Relaxed crystal structures

GaAlBi2 (R3m), relaxed in HSE06+D3:
{"group": "R3m", "cell": {"a": 4.419, "c": 21.639}, "sites": [["Ga", "3a", 0, 0, 0], ["Al", "3a", 0, 0, 0.4997], ["Bi", "3a", 0, 0, 0.1249], ["Bi", "3a", 0, 0, 0.6249]]}

HgZnS2 (R3m), relaxed in HSE06+D3:
{"group": "R3m", "cell": {"a": 3.941, "c": 19.571}, "sites": [["Hg", "3a", 0, 0, 0], ["Zn", "3a", 0, 0, 0.4957], ["S", "3a", 0, 0, 0.1274], ["S", "3a", 0, 0, 0.6136]]}

HgZnS2 (P-4m2), relaxed in HSE06+D3:
{"group": "P-4m2", "cell": {"a": 3.934, "c": 5.658}, "sites": [["Hg", "1a", 0, 0, 0], ["Zn", "1c", 0.5, 0.5, 0.5], ["S", "2g", 0, 0.5, 0.2774]]}

HgTe (F-43m), relaxed in HSE06+D3:
{"group": "F-43m", "cell": {"a": 6.445}, "sites": [["Hg", "4a", 0, 0, 0], ["Te", "4c", 0.25, 0.25, 0.25]]}
